Relaxed point defects in ZrInPtLi (F-43m)

Each is one defect in a periodic cell, named by the atoms that it adds and removes. Nearby atoms may have rearranged, and its site needn't be the most stable one. Unless it was free, the lattice is the bulk crystal's, which may come from another functional.

One Zr vacancy (In27Li27Pt27Zr26, charge -4), relaxed in r2SCAN:
107
Lattice="-9.7624 0 9.7624 0 9.7624 9.7624 -9.7624 9.7624 0" pbc="T T T"
Zr -3.206 3.212 0.045
Zr -6.554 6.562 0.046
Li -0.996 1.001 1
Li -8.765 8.765 1.003
Li -4.879 4.884 1.611
Zr -3.205 0.047 3.211
In -3.233 3.232 3.239
Zr -0.041 3.214 3.21
In -6.526 6.526 3.238
Zr -9.72 6.561 3.211
Zr -6.554 9.725 3.212
Zr -6.501 3.267 3.265
Zr -3.261 6.508 3.265
In -9.758 9.763 3.286
Li -4.88 1.61 4.884
Li -8.152 4.885 4.883
Pt -4.879 4.874 4.887
Li -1.608 4.886 4.884
Li -11.39 8.134 4.861
Pt -8.133 8.127 4.919
Li -4.879 8.154 4.884
Pt -11.389 11.385 4.916
Li -8.128 11.398 4.861
In -6.527 3.232 6.534
Zr -3.261 3.268 6.505
Zr -13.016 6.515 6.512
In -9.771 6.5 6.506
Zr -6.501 6.508 6.504
In -3.231 6.527 6.534
In -13.022 9.749 6.506
Zr -9.762 9.769 6.52
In -6.5 9.768 6.505
In -9.751 13.022 6.506
Zr -6.508 13.021 6.513
Zr -6.557 0.047 6.559
Zr -9.72 3.214 6.56
Zr -0.043 6.562 6.558
Zr -3.207 9.724 6.558
Li -11.393 4.863 8.134
Pt -8.132 4.907 8.14
Li -14.665 8.135 8.133
Pt -11.386 8.131 8.142
Li -8.122 8.128 8.126
Pt -4.909 8.127 8.141
Pt -14.61 11.384 8.139
Li -11.401 11.406 8.126
Pt -8.135 11.382 8.142
Li -4.857 11.397 8.131
Pt -11.389 14.61 8.14
Li -8.128 14.67 8.134
Li -4.879 4.885 8.156
Li -8.762 1.002 8.769
Li -0.991 8.776 8.777
Zr -6.556 3.213 9.724
Zr -3.207 6.562 9.724
In -9.761 3.281 9.766
In -13.021 6.5 9.757
Zr -9.762 6.523 9.766
In -6.5 6.5 9.777
In -16.242 9.761 9.771
Zr -13.008 9.769 9.766
In -9.761 9.761 9.767
Zr -6.516 9.769 9.766
In -3.281 9.762 9.763
In -13.023 13.021 9.776
Zr -9.762 13.015 9.766
In -6.499 13.021 9.758
In -9.762 16.242 9.766
Pt -11.388 4.91 11.396
Li -8.129 4.862 11.397
Pt -14.611 8.128 11.395
Li -11.4 8.127 11.404
Pt -8.136 8.131 11.392
Li -4.858 8.135 11.397
Li -14.665 11.398 11.398
Pt -11.387 11.382 11.394
Li -8.121 11.406 11.405
Pt -4.912 11.384 11.398
Pt -14.643 14.64 11.386
Pt -8.132 14.606 11.396
Li -11.393 14.669 11.396
Pt -17.834 11.449 11.456
Pt -11.446 17.837 11.452
In -9.751 6.499 13.028
Zr -6.509 6.515 13.02
In -6.501 9.75 13.028
In -13.022 9.769 13.029
Zr -9.762 9.768 13.013
In -16.252 13.03 13.038
Zr -13.015 13.022 13.019
In -9.77 13.021 13.028
In -13.028 16.254 13.035
Pt -11.387 8.127 14.619
Pt -14.641 11.374 14.649
Pt -8.132 11.385 14.617
Pt -17.905 14.64 14.649
Li -14.641 14.646 14.647
Pt -11.379 14.64 14.65
Pt -14.642 17.899 14.649
Li -8.13 8.134 14.668
Li -11.393 11.398 14.67
In -9.765 9.761 16.248
In -13.031 13.03 16.259
In -16.255 16.254 16.262
Pt -11.449 11.447 17.841
Pt -17.839 17.836 17.846
Pt -14.641 14.64 17.912

Li in place of one Zr atom (In27Li28Pt27Zr26, charge -3), relaxed in r2SCAN:
108
Lattice="-9.7624 0 9.7624 0 9.7624 9.7624 -9.7624 9.7624 0" pbc="T T T"
Zr -3.236 3.248 0.014
Zr -6.522 6.534 0.014
Li -1.432 1.438 1.431
Li -8.328 8.325 1.441
Li -4.878 4.886 1.621
Zr -3.236 0.019 3.239
In -3.232 3.234 3.238
Zr -0.012 3.246 3.239
Zr -9.751 6.535 3.243
In -6.528 6.529 3.238
In -9.759 9.764 3.231
Zr -6.524 9.758 3.24
Zr -6.504 3.266 3.26
Zr -3.256 6.516 3.259
Li -4.879 1.621 4.882
Li -8.141 4.886 4.884
Pt -4.88 4.878 4.886
Li -1.619 4.887 4.883
Li -11.381 8.144 4.863
Pt -8.137 8.133 4.91
Li -4.879 8.144 4.883
Pt -11.386 11.381 4.906
Li -8.137 11.391 4.861
Zr -6.523 0.017 6.528
Zr -9.752 3.248 6.527
In -6.528 3.234 6.533
Zr -3.257 3.267 6.507
Zr -13.013 6.519 6.513
In -9.769 6.504 6.51
Zr -6.506 6.515 6.51
In -3.234 6.528 6.531
Zr -0.012 6.536 6.528
In -13.019 9.755 6.509
Zr -9.761 9.771 6.514
In -6.502 9.77 6.507
Zr -3.236 9.757 6.528
In -9.753 13.022 6.506
Zr -6.51 13.023 6.514
Li -11.384 4.866 8.143
Pt -8.137 4.898 8.143
Li -4.879 4.887 8.143
Li -14.661 8.146 8.142
Pt -11.386 8.131 8.142
Li -8.127 8.136 8.134
Pt -4.902 8.132 8.144
Pt -14.622 11.382 8.142
Li -11.391 11.401 8.132
Pt -8.134 11.384 8.141
Li -4.859 11.388 8.138
Pt -11.385 14.618 8.141
Li -8.136 14.669 8.142
Li -8.313 1.455 8.32
Li -1.418 8.352 8.348
In -9.761 3.227 9.765
Zr -6.524 3.248 9.755
In -13.019 6.504 9.759
Zr -9.761 6.52 9.765
In -6.503 6.503 9.775
Zr -3.237 6.536 9.752
Li -19.501 9.78 9.76
In -16.297 9.763 9.769
Zr -13.013 9.771 9.766
In -9.761 9.763 9.767
Zr -6.51 9.771 9.765
In -3.229 9.765 9.765
In -13.022 13.021 9.775
Zr -9.761 13.022 9.765
In -6.501 13.021 9.759
In -9.76 16.295 9.767
Pt -11.385 4.9 11.391
Li -8.137 4.864 11.387
Pt -14.62 8.133 11.391
Li -11.393 8.136 11.397
Pt -8.135 8.132 11.393
Li -4.86 8.145 11.388
Li -14.664 11.389 11.389
Pt -11.387 11.384 11.394
Li -8.128 11.4 11.397
Pt -4.901 11.382 11.392
Pt -14.642 14.641 11.397
Pt -8.136 14.617 11.393
Li -11.384 14.669 11.386
Pt -17.833 11.451 11.456
Pt -11.449 17.835 11.454
In -9.753 6.503 13.025
Zr -6.51 6.52 13.016
In -13.021 9.77 13.027
Zr -9.762 9.771 13.017
In -6.504 9.754 13.025
In -16.25 13.035 13.04
Zr -13.012 13.023 13.017
In -9.769 13.022 13.027
In -13.032 16.253 13.038
Pt -11.385 8.134 14.627
Pt -14.642 11.388 14.649
Pt -8.135 11.382 14.627
Pt -17.894 14.641 14.647
Li -14.641 14.647 14.646
Pt -11.39 14.641 14.649
Pt -14.642 17.892 14.648
Li -8.14 8.143 14.664
Li -11.384 11.391 14.667
In -9.762 9.766 16.301
In -13.034 13.035 16.256
In -16.252 16.252 16.258
Pt -11.454 11.453 17.837
Pt -17.834 17.834 17.84
Pt -14.641 14.64 17.901

Li in place of one In atom (In26Li28Pt27Zr27, charge -2), relaxed in r2SCAN:
108
Lattice="-9.7624 0 9.7624 0 9.7624 9.7624 -9.7624 9.7624 0" pbc="T T T"
Li -1.618 1.637 1.632
Li -4.879 4.885 1.623
Li -8.128 8.147 1.633
Zr -3.255 0.005 3.257
Zr -6.51 3.26 3.253
In -3.248 3.252 3.255
Zr -9.766 6.516 3.257
In -6.509 6.513 3.255
In -9.753 9.772 3.255
Li -8.044 11.481 4.794
Li -4.88 1.628 4.881
Li -8.137 4.885 4.881
Pt -4.884 4.873 4.881
Li -1.618 4.876 4.871
Li -11.39 8.138 4.881
Pt -8.142 8.12 4.888
Li -4.889 8.147 4.871
Pt -11.402 11.377 4.888
Zr -6.506 0.005 6.508
Zr -9.766 3.263 6.508
In -6.509 3.252 6.516
Zr -3.255 3.256 6.509
In -9.77 6.512 6.515
Zr -6.514 6.516 6.509
In -3.257 6.505 6.506
In -13.011 9.754 6.515
Zr -9.75 9.782 6.494
In -6.51 9.771 6.498
In -9.753 13.015 6.498
Li -8.129 1.637 8.143
Li -11.39 4.884 8.133
Pt -8.142 4.88 8.126
Li -4.889 4.876 8.142
Li -14.641 8.138 8.133
Pt -11.39 8.129 8.137
Li -8.138 8.138 8.134
Pt -4.882 8.129 8.136
Li -1.628 8.139 8.133
Pt -14.638 11.377 8.126
Li -11.39 11.389 8.133
Pt -8.142 11.376 8.147
Li -4.888 11.399 8.124
Pt -11.39 14.64 8.136
Li -8.128 14.639 8.124
Zr -9.763 0.007 9.763
Zr -13.017 3.263 9.76
In -9.753 3.254 9.774
Zr -16.269 6.516 9.76
In -13.011 6.512 9.757
Zr -9.75 6.5 9.775
In -6.511 6.496 9.774
Zr -3.257 6.515 9.762
In -16.272 9.771 9.773
Zr -13.031 9.781 9.774
In -9.77 9.754 9.756
Zr -6.514 9.767 9.76
In -3.257 9.763 9.764
Zr -16.272 13.021 9.792
In -13.028 13.015 9.773
Zr -9.766 13.019 9.76
In -6.51 13.015 9.755
In -9.762 16.268 9.765
Pt -11.4 4.88 11.385
Pt -14.638 8.12 11.385
Li -11.389 8.138 11.385
Pt -8.143 8.14 11.384
Li -4.888 8.129 11.394
Pt -17.876 11.407 11.412
Pt -11.38 11.376 11.384
Li -8.137 11.39 11.386
Pt -4.883 11.385 11.392
Pt -14.668 14.615 11.415
Li -11.399 14.638 11.396
Pt -8.134 14.636 11.392
Pt -11.39 17.892 11.39
Li -8.046 4.796 11.477
Li -14.725 11.474 11.468
Zr -13.017 6.516 13.012
In -9.753 6.496 13.016
Zr -16.272 9.801 13.015
In -13.028 9.771 13.016
Zr -9.766 9.768 13.012
In -6.51 9.753 13.017
Zr -19.495 13.021 13.016
Li -16.269 13.018 13.015
Zr -13.05 13.021 13.016
In -9.771 13.015 13.017
Zr -16.273 16.247 13.016
In -13.028 16.258 13.018
Pt -11.391 8.129 14.644
Li -8.129 8.129 14.634
Pt -14.666 11.406 14.624
Li -11.399 11.399 14.635
Pt -8.134 11.385 14.643
Pt -17.874 14.615 14.621
Li -14.733 14.563 14.554
Pt -11.381 14.643 14.651
Pt -14.638 17.901 14.651
Zr -16.272 13.022 16.239
Zr -9.763 6.515 16.269
Zr -13.019 9.77 16.269
In -9.762 9.763 16.27
In -13.028 13.017 16.26
In -16.271 16.259 16.26
Zr -13.031 16.263 16.257
Pt -11.39 11.385 17.899
Pt -14.638 14.643 17.908
Pt -17.899 17.891 17.899

One Zr vacancy (In27Li27Pt27Zr26, charge -3, atomic moments summing to 0.6 μB), relaxed in r2SCAN:
107
Lattice="-9.7624 0 9.7624 0 9.7624 9.7624 -9.7624 9.7624 0" pbc="T T T"
Zr -3.204 3.214 0.037
Zr -6.549 6.557 0.057
Li -0.997 1.006 0.998
Li -8.76 8.773 1.012
Li -4.874 4.88 1.613
Zr -3.201 0.05 3.205
In -3.232 3.237 3.236
Zr -0.035 3.217 3.205
In -6.521 6.525 3.243
Zr -9.709 6.555 3.214
Zr -6.55 9.719 3.215
Zr -6.501 3.266 3.263
Zr -3.26 6.508 3.262
In -9.764 9.755 3.291
Li -4.879 1.613 4.881
Li -8.148 4.883 4.885
Pt -4.879 4.871 4.884
Li -1.612 4.882 4.876
Li -11.387 8.134 4.868
Pt -8.131 8.126 4.918
Li -4.879 8.152 4.882
Pt -11.389 11.385 4.908
Li -8.124 11.398 4.864
In -6.527 3.239 6.531
Zr -3.262 3.266 6.503
Zr -13.014 6.518 6.513
In -9.769 6.501 6.507
Zr -6.501 6.508 6.503
In -3.238 6.526 6.526
In -13.022 9.751 6.504
Zr -9.76 9.77 6.519
In -6.501 9.768 6.504
In -9.752 13.022 6.501
Zr -6.562 0.054 6.561
Zr -9.723 3.217 6.559
Zr -0.056 6.557 6.551
Zr -3.212 9.718 6.551
Li -11.392 4.869 8.131
Pt -8.131 4.906 8.139
Li -4.882 4.883 8.149
Li -14.656 8.136 8.134
Pt -11.386 8.134 8.141
Li -8.122 8.129 8.124
Pt -4.91 8.125 8.137
Pt -14.615 11.385 8.137
Li -11.4 11.406 8.125
Pt -8.134 11.384 8.139
Li -4.862 11.397 8.126
Pt -11.392 14.612 8.135
Li -8.126 14.665 8.129
Li -8.772 1.005 8.773
Li -1.005 8.782 8.765
Zr -6.557 3.216 9.725
Zr -3.212 6.557 9.71
In -9.761 3.288 9.764
In -13.019 6.5 9.756
Zr -9.762 6.526 9.764
In -6.502 6.501 9.774
In -16.236 9.752 9.762
Zr -13.008 9.77 9.766
In -9.761 9.763 9.765
Zr -6.517 9.771 9.762
In -3.288 9.755 9.766
In -13.025 13.021 9.775
Zr -9.762 13.012 9.764
In -6.497 13.02 9.756
In -9.76 16.222 9.762
Pt -11.388 4.906 11.394
Li -8.128 4.868 11.394
Pt -14.611 8.126 11.396
Li -11.4 8.129 11.401
Pt -8.135 8.133 11.391
Li -4.866 8.135 11.391
Li -14.663 11.399 11.4
Pt -11.388 11.384 11.393
Li -8.122 11.407 11.402
Pt -4.906 11.384 11.396
Pt -14.643 14.645 11.384
Pt -8.129 14.609 11.397
Li -11.395 14.667 11.397
Pt -11.43 17.839 11.434
Pt -17.834 11.441 11.452
In -9.752 6.5 13.023
Zr -6.511 6.518 13.017
In -13.022 9.769 13.026
Zr -9.764 9.77 13.009
In -6.5 9.752 13.026
In -16.253 13.03 13.036
Zr -13.015 13.023 13.018
In -9.771 13.021 13.028
In -13.027 16.252 13.032
Pt -11.39 8.125 14.616
Pt -14.641 11.374 14.647
Pt -8.131 11.385 14.62
Pt -17.905 14.645 14.648
Li -14.641 14.644 14.645
Pt -11.379 14.645 14.647
Pt -14.643 17.903 14.648
Li -8.132 8.135 14.657
Li -11.397 11.399 14.665
In -9.757 9.752 16.237
Zr -16.271 13.022 16.273
In -13.031 13.031 16.257
In -16.257 16.252 16.262
Pt -11.446 11.439 17.838
Pt -14.643 14.644 17.91
Pt -17.855 17.84 17.859
